Relaxed structures: amorphous Ti74Nb20Pb6 oxide

A learned potential made each cell by melting and quenching, and DFT then relaxed it at 0 K.

A cell of the glass, with its volume free (Nb6O65Pb2Ti24), relaxed in r2SCAN+rVV10:
97
Lattice="10.4773 0 0 0 10.4773 0 0 0 10.4773" pbc="T T T"
O 0.929 4.864 0.026
O 4.059 4.738 0.084
O 4.031 7.237 0.125
Ti 4.941 2.977 0.196
O 9.816 8.191 0.154
Ti 1.819 0.969 0.299
Ti 2.501 5.844 0.469
O 6.575 7.567 0.534
Ti 5.33 8.953 0.463
Ti 5.58 5.987 0.607
O 3.485 2.048 0.799
O 8.95 2.879 0.762
Ti 8.313 8.758 0.948
Ti 0.155 3.445 1.068
Ti 7.69 1.126 1.159
O 2.075 10.046 1.359
O 8.901 10.329 1.63
O 6.069 10.308 1.668
O 1.29 2.17 1.812
O 1.789 6.997 1.768
O 4.2 8.829 1.961
O 5.15 3.376 2.106
O 2.597 4.664 2.139
O 5.676 5.946 2.412
Ti 2.218 8.713 2.629
O 7.448 1.84 2.724
Nb 3.236 2.738 2.735
O 0.087 4.466 2.676
O 8.117 7.87 2.698
O 4.081 1.184 3.185
O 0.481 8.864 3.163
Ti 5.004 10.082 3.248
O 7.766 4.84 3.35
Ti 1.546 5.696 3.291
Ti 5.864 4.155 3.67
Ti 6.683 7.095 3.799
O 4.103 3.855 4.236
O 10.371 6.304 4.219
O 2.515 7.223 4.175
O 5.284 8.231 4.2
O 3.107 9.621 4.158
O 2.058 2.585 4.281
Nb 9.274 4.415 4.27
Nb 9.457 8.382 4.317
O 6.282 0.138 4.429
Ti 7.757 1.224 4.5
O 9.406 2.563 4.474
O 8.925 10.154 4.533
O 6.568 2.949 4.911
O 5.967 5.714 4.931
Pb 0.784 0.8 4.982
O 1.819 4.962 5.051
O 7.89 7.541 5.133
Ti 3.664 8.256 5.324
Ti 2.97 3.338 5.801
O 0.205 8.201 5.774
Ti 1.137 6.564 5.921
O 8.822 4.996 5.997
O 4.406 2.155 6.185
O 7.723 1.277 6.386
O 2.161 1.631 6.665
Ti 6.269 2.322 6.744
O 4.442 4.653 6.714
O 2.699 7.18 6.699
O 5.027 7.746 6.731
Ti 5.753 6.056 6.777
O 3.402 9.582 6.804
O 0.421 5.71 7.345
O 10.374 2.872 7.422
Nb 3.653 0.8 7.566
O 2.274 3.926 7.583
Ti 8.925 5.932 7.63
O 10.111 10.224 7.644
O 7.229 6.469 7.71
O 5.609 0.812 7.761
Pb 7.191 9.613 7.763
O 6.896 3.58 7.912
O 9.461 7.666 8.124
Ti 10.142 1.383 8.537
Ti 0.643 4.095 8.488
Ti 3.796 4.594 8.469
Nb 3.671 7.694 8.465
O 4.96 6.149 8.593
O 4.365 2.896 8.882
O 8.497 1.673 9.045
O 9.154 4.669 8.99
O 2.533 6.015 9.036
O 1.906 8.446 8.967
Nb 0.112 8.884 9.006
O 2.816 0.658 9.218
O 4.758 9.122 9.153
Ti 7.764 3.412 9.525
O 0.768 2.558 9.742
O 0.258 0.153 9.99
O 7.335 9.725 10.137
O 6.497 2.069 10.427
O 6.602 4.593 10.459

A cell of the glass, with its volume free (Nb6O65Pb2Ti24), relaxed in r2SCAN+rVV10:
97
Lattice="10.6077 0 0 0 10.6077 0 0 0 10.6077" pbc="T T T"
Ti 9.417 3.687 0.032
Ti 3.502 0.895 0.098
Ti 7.029 0.068 0.419
O 3.083 5.275 0.361
O 6.419 9.004 0.436
O 0.584 3.915 0.637
O 1.695 0.336 0.744
O 1.645 7.767 0.813
O 8.864 10.252 0.773
Nb 4.967 5.259 0.908
O 5.833 3.412 0.984
Ti 10.443 0.615 1.066
O 3.83 9.549 1.062
Pb 9.123 8.066 1.53
O 8.66 3.793 1.635
O 6.187 6.46 1.578
Ti 5.092 8.24 1.688
Ti 2.077 9.283 1.679
O 6.939 1.219 2.094
O 3.843 1.493 2.086
O 3.897 6.897 2.322
O 0.258 9.689 2.311
O 10.048 1.506 2.59
O 4.424 4.274 2.552
Nb 5.322 2.265 2.746
Ti 8.394 2.705 3.086
O 5.802 9.114 3.055
O 2.623 8.822 3.405
O 8.52 9.476 3.393
Pb 2.166 3.349 3.542
O 6.723 3.649 3.569
O 0.833 6.439 3.599
Ti 2.594 6.876 3.762
Ti 9.975 10.482 3.935
Ti 6.886 10.183 4.116
Nb 5.302 4.929 4.288
O 5.717 1.041 4.392
O 8.303 1.057 4.355
O 2.2 0.658 4.546
O 4.327 2.922 4.46
O 9.278 3.456 4.456
O 3.425 5.435 4.546
O 6.17 6.495 4.771
O 8.816 7.169 4.905
O 0.236 9.105 4.86
Ti 2.348 9.386 5.233
Nb 0.032 7.097 5.31
O 10.51 1.112 5.427
O 2.112 7.517 5.505
O 6.944 9.185 5.646
O 1.68 3.259 5.823
Nb 8.925 2.262 5.96
O 5.513 4.3 6.047
O 3.983 9.356 5.951
Ti 1.698 1.372 6.083
Ti 5.27 2.209 6.065
Ti 7.354 7.196 6.081
O 7.152 2.562 6.19
O 0.333 5.543 6.333
O 3.565 1.515 6.694
O 1.766 10.215 6.915
O 8.541 0.467 7.004
O 5.735 0.586 7.002
O 8.233 5.944 7.099
Ti 1.618 4.52 7.239
O 10.339 7.892 7.18
O 3.363 5.054 7.494
Ti 7.099 10.021 7.478
Ti 4.026 10.405 7.476
O 5.721 6.632 7.602
O 9.644 2.641 7.658
Ti 5.075 4.857 7.793
O 7.729 8.267 7.777
O 5.326 2.956 8.052
Ti 0.63 8.993 8.342
O 5.419 9.274 8.394
O 1.406 3.238 8.464
Ti 9.169 1.182 8.737
Nb 9.023 6.78 8.678
O 10.527 0 8.846
O 2.27 8.28 8.756
O 3.262 0.196 9.108
O 1.517 5.686 9.102
Ti 5.963 7.688 9.109
O 7.618 0.129 9.222
O 9.438 5.159 9.528
O 10.168 8.054 9.63
O 7.829 2.736 9.687
O 5.573 4.79 9.661
Ti 6.044 2.833 9.783
O 7.551 6.956 9.834
Ti 2.512 6.963 9.99
Ti 1.936 3.99 10.098
O 4.515 7.178 10.22
O 5.501 1.101 10.411
O 10.004 1.881 10.391
O 3.205 2.65 10.394

A cell of the glass, with its volume free (Nb8O70Pb2Ti24), relaxed in r2SCAN+rVV10:
104
Lattice="10.7349 0 0 0 10.7349 0 0 0 10.7349" pbc="T T T"
O 3.275 2.42 0.012
Nb 10.674 0.161 0.074
O 2.698 5.587 0.402
O 3.894 10.617 0.419
Ti 6.864 3.383 0.485
O 5.219 8.191 0.513
O 7.337 1.565 0.609
O 0.007 6.507 0.997
Ti 9.653 7.972 1.089
Ti 0.993 5.069 1.204
O 7.893 7.247 1.256
O 0.321 9.293 1.333
O 1.651 0.564 1.42
Ti 6.774 8.829 1.358
O 8.473 9.764 1.396
Ti 3.511 1.471 1.559
O 9.886 1.078 1.76
O 6.211 4.432 1.84
Pb 4.398 6.476 1.849
O 0.075 3.571 2.005
Ti 8.015 0.752 2.1
O 5.092 2.225 2.167
O 6.218 10.501 2.18
O 2.505 8.005 2.345
Ti 1.783 9.626 2.567
Ti 0.817 1.846 2.685
O 2.497 2.498 2.769
O 8.997 5.366 2.776
O 7.937 2.684 2.942
O 1.782 5.528 2.888
O 6.404 8.032 3.026
O 3.627 10.532 2.987
Ti 7.809 6.814 3.194
O 9.417 7.978 3.158
Ti 9.402 3.784 3.352
Nb 5.881 3.472 3.525
O 1.097 0.305 3.834
Nb 5.296 10.675 3.885
O 6.759 5.425 4.023
Ti 1.963 6.901 3.98
O 7.535 0.151 4.195
O 3.875 7.103 4.175
O 1.077 8.665 4.215
O 0.006 2.579 4.275
O 4.432 4.345 4.313
O 5.235 1.673 4.588
Ti 9.929 8.022 4.907
O 0.276 6.441 5.025
O 8.326 6.982 5.176
O 6.847 3.427 5.274
O 9.293 4.297 5.299
O 5.303 9.481 5.303
Ti 4.197 5.974 5.481
O 9.814 9.807 5.498
Ti 1.266 10.374 5.571
O 3.099 0.057 5.709
Pb 3.145 2.46 5.688
Ti 7.617 5.227 5.695
O 2.427 5.755 5.77
Ti 8.222 0.039 5.853
O 8.745 1.74 6.131
Ti 10.351 2.685 6.09
O 0.687 1.183 6.36
O 5.874 5.863 6.407
O 1.926 8.899 6.687
Ti 3.989 9.338 6.704
O 4.076 7.458 6.803
Ti 6.764 2.535 6.911
O 0.969 3.954 6.868
Nb 0.606 5.915 6.891
O 6.698 0.627 6.988
O 10.253 7.687 7.016
O 5.021 2.884 7.277
O 7.6 4.279 7.411
O 8.332 9.767 7.749
Ti 5.716 7.091 7.861
O 5.485 8.979 8.039
O 9.905 5.401 8.065
O 7.54 7.051 8.134
O 2.65 1.94 8.168
O 10.08 2.772 8.181
O 1.655 6.695 8.294
Ti 8.969 8.101 8.283
O 3.302 10.007 8.393
Ti 1.888 8.731 8.576
O 7.561 2.248 8.695
O 2.96 4.29 8.743
Ti 8.827 4.022 8.755
Nb 1.21 3.067 8.853
Nb 7.367 0.344 8.968
Nb 4.295 2.475 9.124
O 5.293 0.853 9.199
O 4.919 6.207 9.2
Ti 3.113 5.99 9.44
O 0.708 9.736 9.41
O 9.092 0.365 9.814
O 3.125 8.057 9.81
Nb 4.605 9.541 9.922
O 0.747 1.628 10.049
O 5.565 3.601 9.993
O 9.452 8.162 10.003
O 0.73 4.253 10.174
O 6.651 9.795 10.217
O 8.307 4.222 10.478

A cell of the glass, with its volume free (Nb6O67Pb2Ti25), relaxed in r2SCAN+rVV10:
100
Lattice="10.6613 0 0 0 10.6613 0 0 0 10.6613" pbc="T T T"
O 8.178 7.807 0.037
Pb 8.453 10.42 0.12
Ti 3.741 2.965 0.167
Ti 1.677 5.74 0.538
O 0.211 7.281 0.555
O 0.007 2.561 0.725
O 5.589 2.812 0.687
O 3.096 4.502 0.765
O 5.917 6.992 0.844
Ti 1.401 8.73 1.019
O 8.611 5.608 1.168
O 2.493 7.139 1.335
O 2.759 1.884 1.408
Ti 9.201 3.837 1.422
O 10.526 9.735 1.569
Ti 7.366 6.925 1.836
O 0.634 4.698 1.946
O 4.9 0.469 2.142
O 7.457 0.429 2.164
Ti 1.184 2.67 2.239
O 7.708 3.226 2.277
Nb 6.31 1.941 2.425
O 2.446 9.527 2.352
Ti 3.215 0.497 2.643
O 7.474 8.599 2.719
O 1.103 1.033 3.018
O 4.873 2.945 3.231
Pb 3.991 7.027 3.165
O 10.097 3.007 3.285
O 6.841 6.055 3.407
Nb 0.073 10.06 3.444
O 2.042 3.547 3.708
O 9.52 5.728 3.737
Ti 0.58 5.015 3.814
O 0.193 8.233 3.754
Nb 7.249 9.929 3.994
O 1.693 6.346 4.078
O 9.128 10.626 4.171
O 3.319 1.182 4.383
O 6.654 1.248 4.362
Ti 3.727 3.146 4.571
O 4 5.098 4.606
Ti 8.008 5.46 4.698
O 5.597 9.383 4.808
O 8.023 3.649 5.037
O 3.148 8.309 4.984
O 1.366 9.992 4.971
Ti 9.738 2.765 5.091
Ti 1.382 7.908 5.223
O 7.971 8.735 5.476
O 0.057 4.264 5.574
O 0.283 1.523 5.795
Ti 2.139 0.745 5.878
O 5.182 3.289 5.86
Ti 6.726 2.2 6.136
Ti 4.882 5.266 6.147
O 6.698 5.526 6.222
Ti 4.494 8.915 6.239
O 9.039 6.155 6.314
O 8.62 1.642 6.362
O 2.762 2.519 6.425
O 10.611 8.464 6.402
O 4.538 7.027 6.578
O 1.501 6.454 6.68
O 3.511 10.496 6.694
Nb 8.897 8.192 6.981
O 6.052 0.892 7.073
Ti 0.043 5.482 7.195
Ti 9.92 0.675 7.303
O 3.614 4.92 7.514
O 1.196 0.287 7.67
O 6.972 3.373 7.802
Ti 7.735 5.152 7.824
O 2.734 8.469 7.777
O 5.55 9.057 7.833
O 8.934 9.869 7.932
Ti 2.893 3.304 8.037
O 1.092 4.055 7.973
O 9.392 4.257 8.102
Ti 3.097 6.703 8.117
O 7.432 7.277 8.105
O 9.954 6.832 8.511
Ti 2.53 10.089 8.569
Ti 5.651 0.063 8.721
O 9.877 1.607 8.824
O 4.484 3.131 9.126
O 4.568 6.995 9.25
O 3.959 0.39 9.273
Nb 0.001 3.222 9.447
O 2.042 6.124 9.448
O 6.833 1.302 9.546
O 6.985 5.232 9.463
O 1.997 2.664 9.628
Nb 6.246 7.671 9.587
Ti 6.708 3.124 9.683
O 1.788 9.512 10.148
O 6.296 9.487 10.123
O 10.559 4.91 10.338
Ti 9.512 6.599 10.308
O 8.455 3.229 10.456

A cell of the glass, with its volume free (Nb6O65Pb2Ti24), relaxed in r2SCAN+rVV10:
97
Lattice="10.6454 0 0 0 10.6454 0 0 0 10.6454" pbc="T T T"
Ti 8.614 3.857 0.084
O 5.877 2.152 0.353
O 2.887 9.111 0.566
O 3.565 4.05 0.892
O 5.763 8.33 0.928
O 5.484 5.833 1.144
O 1.017 4.571 1.159
O 3.018 6.527 1.385
Ti 3.479 0.041 1.548
O 7.587 4.871 1.46
Ti 6.694 10.108 1.527
Ti 9.551 1.135 1.555
O 0.677 1.749 1.617
O 3.33 1.894 1.55
Ti 7.035 6.838 1.633
O 0.456 8.044 1.602
O 9.004 2.983 1.654
Ti 1.857 3.071 1.856
O 7.979 8.67 1.866
O 7.802 0.711 2.1
Nb 2.319 7.979 2.154
O 5.102 10.618 2.253
O 8.938 6.517 2.588
Ti 9.633 8.273 2.617
O 2.322 10.091 2.882
O 10.002 10.29 2.865
Pb 4.968 4.293 3.01
Nb 8.627 4.609 3.166
O 3.998 8.38 3.334
O 6.379 6.729 3.369
O 2.243 3.199 3.622
O 10.183 3.771 3.741
O 1.68 7.443 3.922
O 7.251 3.927 4.124
O 3.933 5.891 4.416
Ti 5.153 7.464 4.502
O 9.788 8.361 4.495
Ti 2.974 9.69 4.657
Ti 10.102 10.373 4.722
Ti 0.911 3.282 4.854
O 0.249 1.375 4.99
O 5.99 9.146 4.997
O 8.8 5.806 5.065
O 8.335 0.069 5.166
O 3.419 0.661 5.332
O 1.33 4.999 5.329
Ti 2.398 6.417 5.267
O 1.322 9.816 5.378
O 3.591 8.21 5.815
Nb 9.444 7.211 6.058
O 5.866 0.943 6.29
O 5.698 6.75 6.298
Nb 6.983 10.035 6.26
O 1.528 2.674 6.61
Pb 7.431 4.381 6.571
O 8.137 8.412 6.57
Ti 1.212 0.725 6.668
O 9.504 3.477 6.694
O 0.68 7.24 6.655
O 4.081 3.252 6.789
Ti 4.237 1.462 6.888
O 10.247 10.156 6.911
O 3.158 6.063 7.171
Ti 4.608 7.601 7.401
O 2.743 0.379 7.759
O 8.891 6.195 7.767
Ti 0.098 3.233 7.876
O 5.769 9.027 7.919
O 7.872 0.472 8.083
Ti 3.116 4.211 8.104
O 1.079 4.827 8.117
O 0.203 1.4 8.195
Ti 1.694 6.901 8.191
O 2.795 8.358 8.413
O 5.192 1.663 8.643
Nb 9.658 10.52 8.732
O 2.551 2.863 9.182
O 9.019 8.815 9.179
O 4.615 4.288 9.291
O 4.907 7.051 9.289
Ti 6.796 1.414 9.432
O 7.65 3.099 9.39
Ti 9.115 6.987 9.352
Ti 2.498 9.912 9.413
O 0.373 7.006 9.49
O 2.491 5.75 9.646
O 0.778 9.988 9.594
O 10.28 3.503 9.742
Ti 6.173 8.362 9.808
Ti 0.635 5.095 10.146
O 7.431 7.074 10.226
O 3.597 0.561 10.279
O 6.633 10.29 10.306
O 9.217 0.833 10.442
Nb 4.15 2.511 10.391
O 9.437 5.572 10.571
Ti 4.134 5.696 10.621

A cell of the glass, with its volume free (Nb6O65Pb2Ti24), relaxed in r2SCAN+rVV10:
97
Lattice="10.4629 0 0 0 10.4629 0 0 0 10.4629" pbc="T T T"
O 4.232 9.383 0.011
Ti 9.336 6.285 0.339
O 3.501 6.694 0.261
O 8.975 8.064 0.684
O 9.498 4.301 0.836
Ti 10.285 1.45 0.9
O 7.113 3.42 0.925
O 4.323 2.636 1.048
O 1.965 8.575 0.957
Nb 6.052 1.737 1.179
Ti 7.407 8.845 1.227
O 2.511 0.474 1.295
O 0.634 6.404 1.332
Ti 3.984 8.15 1.265
O 1.22 2.56 1.381
O 7.411 0.173 1.57
Ti 1.111 4.466 1.553
O 5.869 7.822 1.803
O 10.291 10.412 1.953
O 8.627 6.072 2.229
Ti 3.094 2.081 2.288
O 2.705 4.215 2.372
O 9.105 2.136 2.455
Ti 1.539 9.687 2.511
Nb 8.337 4.046 2.589
O 4.954 0.893 2.659
O 3.365 8.882 2.901
O 6.711 2.806 3.107
O 10.449 4.433 3.089
O 8.279 8.773 3.113
Ti 9.553 7.443 3.216
Ti 8.737 0.4 3.288
O 0.67 8.265 3.314
O 4.172 6.311 3.367
O 6.717 5.284 3.486
Ti 5.779 6.971 3.585
O 2.248 0.595 3.699
O 4.02 2.845 3.936
Ti 5.71 1.797 4.22
Ti 3.524 4.646 4.163
O 5.582 8.767 4.231
O 7.29 0.667 4.357
O 9.942 0.065 4.562
O 8.59 4.071 4.551
Nb 3.875 9.612 4.627
O 1.939 4.814 4.84
O 9.31 6.816 4.921
Ti 0.148 4.185 4.971
O 0.302 2.499 5.18
O 4.802 0.533 5.379
Nb 6.928 4.805 5.442
Ti 0.987 0.721 5.486
O 6.276 6.732 5.482
O 2.123 9.582 5.61
O 4.67 4.964 5.717
O 6.423 2.921 5.792
O 3.814 8.043 5.876
Pb 7.279 9.258 5.888
O 2.484 1.71 6.108
O 0.241 5.119 6.706
Ti 9.611 6.66 6.729
O 8.031 5.265 6.772
Ti 4.664 6.555 6.806
O 0.561 7.8 6.779
O 0.435 0.221 7.186
Nb 2.267 8.434 7.23
O 8.531 1.679 7.442
Ti 6.697 2.069 7.471
O 6.375 0.21 7.62
O 4.794 2.282 7.74
O 5.661 8.213 7.698
Nb 2.986 2.283 7.757
O 3.022 6.749 7.763
O 8.375 7.638 7.757
O 2.771 4.166 7.938
O 3.541 9.856 8.088
O 0.881 2.646 8.23
O 5.631 5.861 8.217
Ti 10.061 1.341 8.373
Ti 0.884 4.552 8.461
O 6.805 3.37 8.731
O 9.571 4.152 8.726
Ti 6.953 7.156 8.741
Ti 5.318 9.747 8.788
O 1.672 8.573 9.099
O 0.113 6.417 9.267
O 2.868 1.417 9.448
Ti 8.235 3.702 9.767
Pb 4.316 4.578 9.804
O 0.505 0.429 9.9
O 7.759 5.826 9.906
O 6.708 8.65 9.9
Ti 2.381 10.225 9.978
O 5.85 0.905 10.055
O 9.014 1.927 10.073
O 1.76 4.836 10.187
Ti 1.652 7.01 10.299
